Relaxed structures: amorphous SiO2/HfO2 with an oxide layer of 75% V and 25% Ga

Each slab has the added oxide between SiO2 below and HfO2 above. Learned potentials melted, quenched and relaxed it. DFT then relaxed only its middle, for up to 12 steps.

A slab (Ga2Hf24O114Si24V6), relaxed in r2SCAN:
170
Lattice="10.5 0 0 0 10.5 0 0 0 30" pbc="T T F"
O 3.967 4.629 5.344
O 3.258 1.998 5.579
O 1.226 3.705 5.635
O 4.621 7.228 5.677
Si 2.859 3.557 5.939
O 6.643 5.344 6.007
Si 5.016 5.669 6.091
O 6.356 9.007 6.341
O 9.648 1.973 6.407
O 9.304 4.615 6.387
O 8.404 7.239 6.445
O 3.869 9.921 6.396
Si 10.417 3.417 6.618
Si 4.815 8.59 6.611
O 8.76 9.915 6.568
Si 3.644 0.997 6.826
Si 8.084 5.656 6.772
Si 7.81 8.662 6.973
Si 8.967 0.831 7.356
O 5.014 1.647 7.415
O 2.965 3.715 7.55
O 4.716 5.544 7.669
O 7.546 1.38 7.914
O 2.458 1.23 7.968
O 0.539 3.223 8.136
O 4.599 8.04 8.14
O 2.336 6.853 8.324
O 8.011 5.58 8.4
Si 2.073 2.758 8.503
Si 6.07 1.26 8.562
Si 3.93 6.607 8.566
O 7.625 8.585 8.607
O 9.85 0.458 8.651
O 5.637 10.237 8.93
O 10.43 6.488 9.124
O 0.984 8.976 9.216
Si 1.21 7.406 9.353
Si 0.604 0.079 9.629
Si 9.13 5.626 9.633
Si 6.765 9.337 9.737
O 6.001 2.231 9.837
O 2.296 2.836 10.094
O 9.477 4.097 10.15
O 4.054 6.242 10.156
O 2.084 0.189 10.313
O 0.117 1.47 10.573
O 7.749 10.333 10.58
O 6.178 8.257 10.747
O 8.65 6.485 10.939
O 1.727 7.202 10.874
Si 2.468 1.527 11.133
Si 9.831 2.814 11.115
O 4.029 1.494 11.387
Si 5.438 2.234 11.374
Si 3.203 6.856 11.404
O 8.481 2.165 11.703
Si 7.761 0.747 11.933
O 5.443 3.724 11.906
O 3.926 8.175 11.993
Si 5.528 7.964 12.197
O 6.276 1.204 12.311
O 0.18 3.401 12.376
O 1.805 1.449 12.612
Si 8.871 6.371 12.551
O 2.852 5.912 12.718
O 5.731 6.471 12.671
Ga 6.394 4.828 12.912
O 10.485 6.305 12.927
O 8.195 5.026 13.048
O 8.38 10.356 13.143
O 8.425 7.726 13.327
O 6.118 8.995 13.294
Si 1.102 2.617 13.472
V 1.498 6.38 13.722
Si 7.653 9.06 13.816
O 2.273 3.58 13.998
O 1.862 8.08 14.139
O 6.21 4.298 14.695
O 0.244 2.108 14.768
O 1.472 5.707 15.206
O 6.781 1.702 15.436
O 7.596 9.238 15.425
Ga 2.57 3.943 15.711
V 2.499 8.55 15.704
O 2.784 10.235 15.7
V 6.824 3.331 15.892
O 3.399 2.212 16.183
O 3.904 5.148 16.233
O 3.932 7.74 16.311
O 8.495 3.622 16.444
Hf 10.055 2.411 16.571
Hf 7.204 0.154 16.703
O 9.004 0.801 16.932
O 1.375 8.325 16.882
O 5.085 0.28 17.001
V 3.529 0.768 17.003
O 1.29 3.632 17.031
O 5.714 3.511 17.163
V 4.157 6.304 17.421
O 5.637 6.334 18.238
O 2.813 10.186 18.4
O 7.17 9.497 18.48
O 0.257 1.948 18.602
O 3.469 2.043 18.747
O 3.539 4.624 18.692
O 3.038 7.092 18.656
O 6.659 1.671 18.78
O 10.432 9.821 18.791
O 10.354 7.307 18.886
Hf 1.768 3.329 18.97
O 10.012 4.409 19.004
Hf 1.584 8.623 19.01
Hf 5.246 3.229 19.078
O 7.166 4.349 19.135
Hf 8.816 8.751 19.206
V 8.637 3.753 19.794
Hf 0.005 0.758 20.244
Hf 6.656 0.429 20.271
Hf 3.382 0.6 20.304
Hf 3.406 5.954 20.334
Hf 6.585 6.063 20.343
O 4.969 9.961 20.34
O 1.624 4.826 20.375
Hf 10.467 5.998 20.351
O 5.123 4.705 20.6
O 8.371 7.321 20.608
O 1.643 10.004 20.621
O 8.647 10.159 20.589
O 1.636 2.112 20.741
O 8.774 2.241 20.664
O 5.097 2.005 20.795
O 5.067 7.244 20.791
O 1.622 7.326 20.77
O 8.658 4.867 21.042
O 3.344 0.948 22.43
O 6.841 0.95 22.429
O 10.34 0.947 22.426
O 3.344 6.198 22.429
O 6.837 6.198 22.43
O 10.342 6.197 22.426
O 3.345 3.475 22.621
O 6.839 3.475 22.623
O 10.344 3.473 22.621
O 3.345 8.724 22.622
O 6.84 8.726 22.62
O 10.342 8.725 22.621
Hf 1.594 2.359 22.909
Hf 5.092 2.357 22.913
Hf 8.591 2.359 22.91
Hf 1.592 7.61 22.907
Hf 5.093 7.607 22.911
Hf 8.591 7.61 22.91
Hf 3.344 4.944 24.012
Hf 6.841 4.944 24.014
Hf 10.344 4.944 24.009
Hf 3.345 10.194 24.013
Hf 6.843 10.195 24.012
Hf 10.343 10.197 24.01
O 1.588 0.99 24.383
O 5.096 0.988 24.389
O 8.594 0.989 24.385
O 1.595 3.796 24.436
O 5.09 3.794 24.444
O 8.592 3.795 24.436
O 1.589 6.238 24.379
O 5.092 6.237 24.387
O 8.594 6.236 24.38
O 1.595 9.049 24.434
O 5.093 9.045 24.44
O 8.591 9.046 24.436

A slab (Ga2Hf24O114Si24V6), relaxed in r2SCAN:
170
Lattice="10.5 0 0 0 10.5 0 0 0 30" pbc="T T F"
O 2.502 4.258 5.299
O 5.231 5.897 5.521
O 10.445 3.09 5.717
Si 3.899 4.96 5.948
O 7.493 2.953 6.142
O 7.966 6.501 6.177
Si 1.437 3.488 6.312
O 4.702 3.563 6.276
Si 9.06 3.06 6.657
Si 6.396 6.218 6.665
O 0.376 6.528 6.69
O 3.147 6.063 6.921
O 2.119 2.193 6.976
Si 6.14 3.351 7.025
Si 9.309 6.097 7.06
O 9.16 4.525 7.302
O 5.918 7.503 7.52
O 6.425 4.864 7.602
Si 1.668 5.991 7.611
O 9.197 1.808 7.691
O 1.319 4.409 7.671
O 5.834 2.175 8.094
O 3.481 0.656 8.34
O 5.696 10.062 8.259
Si 2.323 1.757 8.528
O 9.209 6.753 8.509
Si 6.169 8.598 8.68
Si 5.029 0.92 8.759
O 7.749 8.847 8.871
O 0.892 1.212 9.05
O 1.892 6.64 9.091
Si 9.854 1.72 9.173
O 2.943 2.791 9.636
O 9.065 0.517 9.889
O 9.461 3.087 9.966
Si 9.184 6.886 10.11
O 5.635 7.976 10.093
Si 8.421 9.585 10.205
O 5.065 1.315 10.326
O 9.463 8.41 10.607
O 10.425 6.006 10.726
O 7.727 6.368 10.651
Si 1.488 6.525 10.65
Si 3.84 2.241 10.91
Si 8.574 3.353 11.236
O 7.066 3.67 11.164
Si 6.32 7.006 11.221
O 1.593 8.022 11.269
O 2.531 5.587 11.494
O 7.446 9.884 11.466
O 2.907 1.119 11.635
O 5.22 5.88 11.618
O 4.32 3.409 11.868
O 0.23 1.174 12.381
Si 3.804 5.978 12.455
O 9.25 3.377 12.57
O 6.701 7.727 12.615
Ga 5.947 3.557 12.658
Si 2.01 8.107 12.84
V 1.761 0.754 12.884
O 3.534 7.531 12.9
Si 7.025 9.285 12.946
O 6.304 1.938 13.344
O 1.925 9.585 13.45
O 0.995 7.134 13.634
O 5.696 9.975 13.58
O 4.04 5.22 13.887
Hf 10.381 2.562 14.042
O 0.668 4.461 14.017
O 1.882 1.834 14.12
O 8.203 9.418 14.057
O 6.478 4.648 14.175
Si 5.787 0.892 14.436
Si 0.354 5.929 14.481
O 9.187 6.105 14.478
O 9.557 0.968 14.95
O 8.713 3.544 15.045
Si 5.177 5.292 15.048
O 4.405 1.238 15.188
V 8.064 5.005 15.206
Si 8.389 10.446 15.351
O 6.966 0.721 15.545
O 5.886 6.681 15.471
O 0.521 2.849 16.036
O 0.8 6.259 16.022
O 4.898 4.368 16.344
O 3.543 6.886 16.436
O 8.576 9.68 16.757
Ga 3.975 0.938 16.893
O 8.162 5.197 16.898
V 1.966 7.235 16.898
O 1.754 8.896 16.907
Hf 5.37 7.672 17.169
O 2.081 0.929 17.277
O 4.934 9.821 17.257
V 0.819 2.196 17.448
O 1.792 3.44 18.148
O 4.244 2.254 18.249
Hf 5.08 4.212 18.332
O 6.03 6.064 18.322
O 10.345 0.573 18.43
O 9.856 2.894 18.447
O 6.891 3.322 18.624
O 1.796 6.88 18.552
O 6.734 8.515 18.586
O 4.152 8.069 18.72
O 10.226 8.556 18.738
O 6.63 0.406 18.823
Hf 8.601 4.472 18.781
Hf 1.427 9.828 18.788
Hf 8.512 9.754 18.757
O 0.016 5.334 19.022
O 3.388 5.104 19.179
V 5.17 9.851 19.213
O 3.459 10.398 19.211
V 1.664 4.765 19.466
O 8.418 6.088 19.963
O 1.518 0.955 20.234
Hf 3.461 1.782 20.174
Hf 10.164 1.862 20.214
Hf 6.772 1.976 20.195
Hf 6.7 7.149 20.175
Hf 10.336 7.175 20.169
O 8.546 0.76 20.293
Hf 3.381 7.001 20.272
O 5.038 3.284 20.515
O 1.615 8.591 20.538
O 5.128 0.758 20.619
O 1.561 3.429 20.614
O 8.599 3.357 20.618
O 8.518 8.534 20.596
O 5.298 8.782 20.678
O 1.587 5.966 20.82
O 5.084 6.177 20.789
O 3.332 2.258 22.284
O 6.834 2.261 22.282
O 10.335 2.258 22.283
O 3.333 7.509 22.286
O 6.837 7.51 22.285
O 10.336 7.509 22.285
O 3.339 4.785 22.479
O 6.84 4.787 22.477
O 10.34 4.786 22.48
O 3.338 10.034 22.479
O 6.839 10.036 22.477
O 10.338 10.034 22.479
Hf 1.588 3.67 22.769
Hf 5.089 3.672 22.767
Hf 8.589 3.672 22.767
Hf 1.588 8.921 22.771
Hf 5.088 8.922 22.768
Hf 8.588 8.922 22.769
Hf 3.339 1.008 23.868
Hf 6.839 1.008 23.866
Hf 10.339 1.007 23.867
Hf 3.341 6.255 23.87
Hf 6.84 6.256 23.869
Hf 10.341 6.257 23.87
O 1.585 2.3 24.242
O 5.086 2.301 24.238
O 8.586 2.301 24.239
O 1.586 7.55 24.245
O 5.086 7.551 24.241
O 8.588 7.551 24.243
O 1.591 5.109 24.294
O 5.091 5.11 24.293
O 8.59 5.11 24.293
O 1.589 10.359 24.293
O 5.09 10.36 24.292
O 8.588 10.36 24.293

A slab (Ga2Hf24O114Si24V6), relaxed in r2SCAN:
170
Lattice="10.5 0 0 0 10.5 0 0 0 30" pbc="T T F"
O 4.016 4.548 5.459
O 9.2 5.596 5.531
O 5.059 8.904 5.54
O 1.372 5.433 5.578
O 3.246 7.139 5.638
O 6.581 5.103 5.665
O 7.426 7.683 5.704
O 5.934 2.507 5.823
O 7.062 10.428 5.777
O 8.515 2.015 5.926
O 2.529 9.743 5.917
Si 2.9 5.617 6.046
O 0.161 3.307 6.099
Si 5.436 4.038 6.13
Si 7.759 6.128 6.113
O 0.315 0.647 6.229
Si 3.629 8.592 6.21
Si 6.535 8.962 6.206
Si 0.003 4.905 6.252
Si 7.073 1.446 6.356
Si 9.963 1.967 6.628
Si 1.467 10.311 7.002
O 5.168 4.098 7.745
O 2.956 5.472 7.671
O 7.894 6.068 7.724
O 0.84 8.974 7.72
O 3.792 8.636 7.846
O 6.391 8.9 7.845
O 10.377 5.223 7.851
O 7.075 1.338 7.975
O 2.117 0.875 8.075
O 9.82 1.981 8.249
O 5.305 6.587 8.205
Si 4.356 5.309 8.47
O 4.625 1.343 8.554
Si 5.158 8.145 8.587
O 9.097 9.891 8.607
Si 9.157 5.873 8.704
Si 8.808 0.922 8.924
Si 10.305 8.803 8.972
O 9.665 7.347 9.165
Si 3.168 1.054 9.268
Si 6.008 1.617 9.364
O 6.57 3.042 9.842
O 8.649 4.864 9.836
O 3.107 10.138 10.01
O 4.162 5.148 10.061
O 5.048 8.305 10.149
O 2.731 2.177 10.346
O 0.569 9.223 10.314
O 8.613 1.245 10.43
O 6.103 0.477 10.47
Si 7.504 4.111 10.713
Si 1.959 9.627 11.053
O 0.262 2.52 11.157
O 6.495 5.206 11.27
Si 4.903 5.352 11.53
Si 4.336 8.262 11.624
Si 1.712 1.983 11.65
Si 9.307 2.065 11.721
O 2.708 8.356 11.686
O 8.304 3.332 11.862
O 1.638 0.39 11.98
O 7.551 9.344 12.036
Si 6.294 10.386 12.027
O 4.705 6.813 12.18
O 4.956 9.528 12.392
O 4.378 4.289 12.597
O 9.389 1.104 12.932
O 1.933 5.446 12.909
O 6.354 1.16 12.999
O 2.199 2.72 12.967
V 2.826 4.291 13.514
V 8.228 8.788 13.652
O 9.834 9.31 13.95
O 8.06 7.103 14.171
O 7.339 9.661 14.638
V 9.84 0.541 14.704
V 6.725 1.812 14.664
O 0.81 1.034 14.824
O 6.103 3.368 14.803
O 8.387 1.947 15.013
O 2.938 4.463 15.21
V 8.04 6.541 15.883
O 6.23 1.067 16.087
O 9.295 5.34 16.138
O 6.578 5.799 16.224
O 9.397 0.137 16.342
Ga 6.112 4.041 16.582
O 3.801 6.389 16.901
O 8.217 7.793 16.922
V 2.94 5.079 16.963
O 1.226 5.748 16.98
O 0.545 3.294 17.125
Si 10.417 4.775 17.182
Hf 7.99 1.176 17.301
O 7.611 3.262 17.317
O 4.447 3.821 17.283
O 7.266 10.38 18.619
O 9.761 4.664 18.738
O 6.039 8.081 18.668
O 2.61 4.517 18.796
O 9.335 1.942 18.85
O 2.661 2.02 18.997
O 6.138 2.052 18.989
O 9.764 7.25 19.007
O 2.633 9.673 19.017
O 9.809 9.704 19.02
O 2.54 7.171 19.07
Hf 8.004 8.419 19.076
Hf 0.9 3.015 19.155
Hf 4.398 3.164 19.339
Hf 4.245 8.275 19.339
Hf 7.742 3.288 19.448
O 6.12 4.598 19.421
Hf 0.91 8.386 19.467
Hf 6.243 0.536 20.459
Hf 9.543 0.519 20.495
Hf 2.655 0.555 20.472
Hf 2.605 5.721 20.524
Hf 9.653 5.856 20.507
O 7.758 6.856 20.456
O 0.791 1.578 20.581
O 4.494 6.772 20.642
O 4.444 1.566 20.708
Ga 6.164 5.938 20.704
O 0.895 4.336 20.806
O 7.836 1.715 20.865
O 0.888 6.916 20.921
O 4.542 9.574 20.852
O 7.885 9.571 20.926
O 4.063 4.237 20.983
O 8.238 4.378 21.006
O 0.939 9.631 21.028
O 2.665 0.263 22.621
O 6.168 0.262 22.619
O 9.664 0.262 22.624
O 2.666 5.511 22.61
O 6.168 5.512 22.609
O 9.666 5.511 22.608
O 2.666 2.982 22.808
O 6.163 2.983 22.809
O 9.664 2.983 22.81
O 2.666 8.237 22.813
O 6.165 8.235 22.812
O 9.666 8.236 22.814
Hf 0.916 4.097 23.09
Hf 4.415 4.096 23.093
Hf 7.914 4.098 23.091
Hf 4.416 9.348 23.103
Hf 7.915 9.35 23.104
Hf 0.916 9.35 23.106
Hf 2.665 1.513 24.203
Hf 6.165 1.511 24.202
Hf 9.664 1.515 24.204
Hf 2.665 6.758 24.195
Hf 6.165 6.758 24.195
Hf 9.665 6.757 24.195
O 0.916 0.217 24.58
O 4.419 0.214 24.577
O 7.913 0.216 24.58
O 0.915 2.659 24.62
O 4.413 2.656 24.623
O 7.913 2.659 24.621
O 0.915 5.462 24.565
O 4.416 5.462 24.566
O 7.918 5.463 24.566
O 0.915 7.903 24.624
O 4.414 7.902 24.625
O 7.913 7.903 24.624

A slab (Ga2Hf24O114Si24V6), relaxed in r2SCAN:
170
Lattice="10.5 0 0 0 10.5 0 0 0 30" pbc="T T F"
O 6.726 3.791 5.348
O 4.233 2.712 5.418
O 1.91 1.123 5.807
O 9.252 4.657 5.844
Si 5.255 3.833 6.033
O 4.84 5.424 6.012
O 0.233 6.815 6.161
O 0.331 9.541 6.183
Si 3.357 1.663 6.334
Si 7.985 3.82 6.376
O 4.16 0.255 6.562
O 8.543 8.26 6.637
O 8.288 2.269 6.694
Si 10.364 5.351 6.8
Si 10.164 8.204 6.796
Si 1.011 0.326 6.909
O 1.026 4.237 6.942
O 6.202 9.382 7.036
O 4.175 7.852 7.168
Si 4.406 6.244 7.378
Si 4.647 9.438 7.415
O 10.489 1.35 7.614
O 2.946 2.609 7.615
O 5.408 3.419 7.63
Si 7.622 9.087 7.69
O 7.623 4.59 7.766
O 3.037 5.492 7.768
Si 8.918 1.454 7.933
Si 2.288 4.052 7.943
O 8.337 10.475 8.026
O 1.908 10.267 8.133
O 9.9 5.67 8.332
O 10.433 8.205 8.41
Si 6.268 4.406 8.619
O 5.475 5.844 8.586
O 4.267 9.809 8.956
O 7.386 8.302 9.075
O 8.599 2.178 9.33
Si 10.288 6.881 9.338
O 2.02 3.791 9.537
Si 2.781 10.243 9.472
O 2.761 1.206 10.139
O 6.533 3.735 10.057
O 1.242 6.676 10.088
Si 7.632 2.639 10.524
O 2.188 9.141 10.454
O 9.429 7.345 10.597
Si 6.928 8.19 10.648
Si 2.187 2.622 10.653
O 6.919 1.304 11.128
O 5.41 8.63 11.066
Si 1.871 7.714 11.172
O 0.733 2.414 11.312
O 7.167 6.765 11.428
O 7.866 9.286 11.409
O 8.647 3.192 11.636
O 3.331 7.111 11.628
O 3.29 3.066 11.773
Si 7.812 0.25 12.003
O 9.33 0.76 12.146
Si 9.9 2.298 12.191
V 8.828 6.845 12.223
Si 4.38 8.195 12.243
O 9.384 5.406 12.47
O 1.019 8.058 12.513
O 5.045 4.555 13.07
O 3.59 9.325 13.06
Si 3.996 3.291 13.172
O 5.303 7.431 13.397
O 7.047 0.186 13.469
O 4.946 2.059 13.728
O 10.154 2.668 13.707
O 8.73 7.567 13.814
Ga 1.94 8.977 13.847
V 5.328 5.899 14.143
O 2.896 3.613 14.307
V 6.292 1.295 14.539
O 1.493 0.126 14.664
O 7.5 2.345 15.012
O 6.724 5.756 15.001
O 9.306 4.972 15.289
O 4.019 5.776 15.252
O 1.937 7.958 15.345
Hf 9.482 3.117 15.451
Si 2.905 4.581 15.607
Hf 8.489 6.702 15.671
O 1.516 5.358 15.808
O 5.804 0.362 15.897
O 7.486 8.715 16.113
V 1.325 0.8 16.22
O 0.785 2.449 16.162
Si 1.354 6.909 16.375
O 10.259 7.176 16.726
O 3.5 3.813 16.878
O -0.001 0.087 16.975
V 6.869 9.911 17.063
O 2.728 0.574 17.237
O 7.951 0.652 17.426
O 8.774 3.385 17.495
O 7.925 6.385 17.602
O 2.185 6.855 17.775
O 5.682 9.503 18.389
O 5.288 1.905 18.667
Hf 4.085 3.631 18.732
O 5.219 5.491 18.668
Hf 9.289 7.22 18.733
O 8.135 8.953 18.65
Hf 9.492 0.028 18.803
O 0.165 8.862 18.816
O 10.143 5.2 18.862
Hf 3.763 0.373 18.98
O 10.237 2.022 19.021
V 9.384 3.577 19
Hf 3.671 6.914 19.112
O 3.248 8.91 19.09
O 2.74 2.323 19.398
O 2.849 4.979 19.553
O 7.858 3.657 19.946
O 7.78 0.368 20.178
Hf 6.503 5.537 20.186
O 7.753 7.094 20.247
Hf 6.694 9.015 20.154
Hf 6.493 1.895 20.267
Hf 1.114 5.481 20.324
Hf 1.498 8.929 20.293
Ga 1.223 1.8 20.413
O 2.408 0.236 20.485
O 5.255 7.246 20.607
O 10.462 0.144 20.689
O 5.248 0.199 20.691
O 0.241 3.645 20.744
O 5.324 3.704 20.666
O 2.425 7.127 20.658
O 10.412 7.134 20.666
O 1.152 1.941 22.349
O 6.402 1.943 22.348
O 1.148 8.932 22.346
O 6.398 8.937 22.345
O 1.15 5.431 22.35
O 6.401 5.433 22.35
O 3.874 1.933 22.549
O 9.123 1.935 22.543
O 3.872 5.431 22.549
O 9.122 5.434 22.546
O 3.87 8.929 22.543
O 9.121 8.935 22.537
Hf 4.984 0.181 22.83
Hf 10.236 0.185 22.829
Hf 4.989 3.683 22.837
Hf 10.239 3.684 22.833
Hf 4.984 7.181 22.832
Hf 10.235 7.184 22.829
Hf 2.4 1.931 23.936
Hf 7.65 1.933 23.933
Hf 2.398 5.429 23.938
Hf 7.65 5.434 23.935
Hf 2.397 8.927 23.933
Hf 7.649 8.933 23.929
O 1.102 0.185 24.302
O 6.353 0.187 24.302
O 1.105 3.684 24.311
O 6.356 3.686 24.312
O 1.101 7.181 24.305
O 6.354 7.188 24.303
O 3.542 0.176 24.356
O 8.794 0.181 24.354
O 3.548 3.679 24.362
O 8.797 3.682 24.356
O 3.543 7.181 24.36
O 8.794 7.187 24.355

A slab (Ga2Hf24O114Si24V6), relaxed in r2SCAN:
170
Lattice="10.5 0 0 0 10.5 0 0 0 30" pbc="T T F"
O 2.177 1.953 5.167
O 4.917 3.121 5.428
O 10.025 1.533 5.585
O 7.594 2.522 5.681
O 1.139 9.95 5.686
O 7.888 10.375 5.814
Si 1.027 1.058 5.945
Si 3.613 2.255 5.939
O 4.228 0.771 6.113
Si 8.544 1.323 6.229
O 7.317 7.693 6.211
Si 6.32 3.353 6.266
O 6.665 4.953 6.273
O 0.892 7.412 6.425
O 9.104 5.886 6.546
O 3.289 8.769 6.564
Si 1.653 8.799 6.734
O 0.946 4.78 6.767
Si 7.343 9.203 6.814
Si 7.544 6.204 6.853
Si 0.102 6.146 7.075
Si 4.272 9.977 7.083
O 3.107 3.1 7.239
O 5.803 9.532 7.205
O 1.308 1.248 7.55
O 6.145 2.661 7.744
Si 2.081 4.221 7.775
O 8.712 1.345 7.874
O 3.034 5.487 8.13
O 8.376 9.32 8.094
O 1.35 9.315 8.275
O 7.179 6.339 8.432
O 3.615 0.023 8.468
Si 2.012 0.276 8.662
O 10.498 6.438 8.655
Si 8.544 0.18 8.998
O 5.215 4.497 9.063
O 1.426 3.794 9.216
Si 5.838 3.047 9.292
Si 4.016 5.478 9.418
O 4.772 6.885 9.615
Si 6.395 6.812 9.792
O 9.791 0.052 10.041
O 7.25 0.328 9.958
O 7.202 3.228 10.134
O 1.792 0.715 10.167
O 4.814 2.18 10.201
O 9.164 4.867 10.246
Si 10.078 6.176 10.172
O 6.747 8.31 10.247
Si 1.707 4.483 10.681
O 3.274 4.878 10.73
O 1.002 5.93 10.877
Si 6.456 9.742 10.896
O 4.907 10.243 10.924
Si 7.788 4.46 10.997
O 6.82 5.768 10.956
Si 0.593 10.499 10.982
O 9.43 7.369 11.094
O 1.071 9.02 11.46
V 4.49 1.278 11.744
O 0.969 3.59 11.802
O 3.038 2.319 12.197
O 0.58 0.955 12.309
V 10.479 7.964 12.414
O 8.077 3.989 12.493
O 6.909 9.726 12.462
O 5.941 1.6 12.62
Si 1.488 2.344 12.671
O 3.79 0.252 13.051
O 9.711 9.13 13.254
Si 6.976 0.534 13.446
O 8.497 1.025 13.443
O 3.159 8.326 13.437
O 0.488 6.779 13.526
O 4.175 5.755 13.789
Si 7.933 4.263 14.083
Si 3.097 9.798 14.093
O 0.946 2.392 14.187
O 7.156 5.643 14.329
Hf 10.181 0.509 14.372
V 4.001 7.157 14.5
O 9.448 4.372 14.746
O 1.704 10.364 14.724
O 7.085 3.1 14.817
O 6.542 0.327 15.007
Ga 10.27 6.038 15.101
O 5.519 7.879 15.241
O 3.896 9.926 15.518
O 9.029 7.225 15.569
O 9.528 1.788 15.827
O 2.89 7.07 15.782
Hf 7.165 6.834 15.877
O 9.809 9.712 15.877
Hf 0.537 3.201 16.195
Hf 7.596 1.937 16.292
O 2.436 2.203 16.296
V 2.606 0.551 16.542
O 0.623 5.219 16.526
Hf 5.58 9.666 16.727
O 7.438 8.686 16.959
V 9.178 8.99 17.292
O 1.321 0.146 17.441
O 7.069 5.795 17.546
Ga 3.561 7.037 17.493
O 6.673 0.646 17.584
O 4.316 5.414 17.576
O 3.96 0.321 17.738
O 7.664 3.245 17.729
O 0.269 2.623 17.968
O 9.956 7.684 17.982
O 4.989 8.162 18.004
O 2.055 7.364 18.456
O 9.223 10.287 18.46
Hf 0.406 5.824 18.669
V 7.402 4.69 18.789
O 1.926 4.635 18.977
Hf 3.853 4.577 19.245
O 9.087 4.943 19.157
Hf 0.363 1.149 19.354
O 5.892 4.046 19.462
Hf 7.348 0.68 19.608
Hf 3.643 0.49 19.825
O 2.27 2.006 19.757
O 5.466 1.469 19.874
O 1.553 9.96 19.9
O 9.045 1.853 19.953
O 6.887 9.325 19.972
Hf 5.719 7.767 20.149
O 6.991 6.234 20.307
O 3.938 6.318 20.343
Hf 2.103 8.111 20.307
O 3.955 9.039 20.407
O 0.584 6.603 20.477
O 3.87 3.818 21.277
O 0.383 3.852 21.358
O 7.43 3.775 21.463
O 7.295 1.278 21.613
O 0.442 1.352 21.571
O 3.777 1.326 21.664
Hf 5.694 2.797 21.739
Hf 2.08 2.826 21.822
Hf 9.173 2.848 21.851
O 2.12 7.285 22.207
O 5.622 7.284 22.202
O 9.135 7.28 22.206
Hf 0.392 5.747 22.406
Hf 7.397 5.748 22.404
Hf 3.892 5.75 22.404
O 2.141 4.761 22.903
O 5.642 4.764 22.901
O 9.141 4.757 22.911
O 2.125 9.855 22.884
O 5.631 9.856 22.872
O 9.125 9.851 22.887
Hf 0.371 0.453 23.431
Hf 3.873 0.456 23.421
Hf 7.374 0.455 23.433
O 2.131 1.791 23.586
O 5.63 1.791 23.588
O 9.132 1.787 23.604
Hf 2.128 8.187 24.013
Hf 5.629 8.192 24.008
Hf 9.131 8.183 24.014
O 3.882 6.936 24.145
O 7.382 6.938 24.142
O 0.382 6.932 24.151
O 0.377 9.373 24.733
O 3.884 9.378 24.724
O 7.371 9.376 24.733
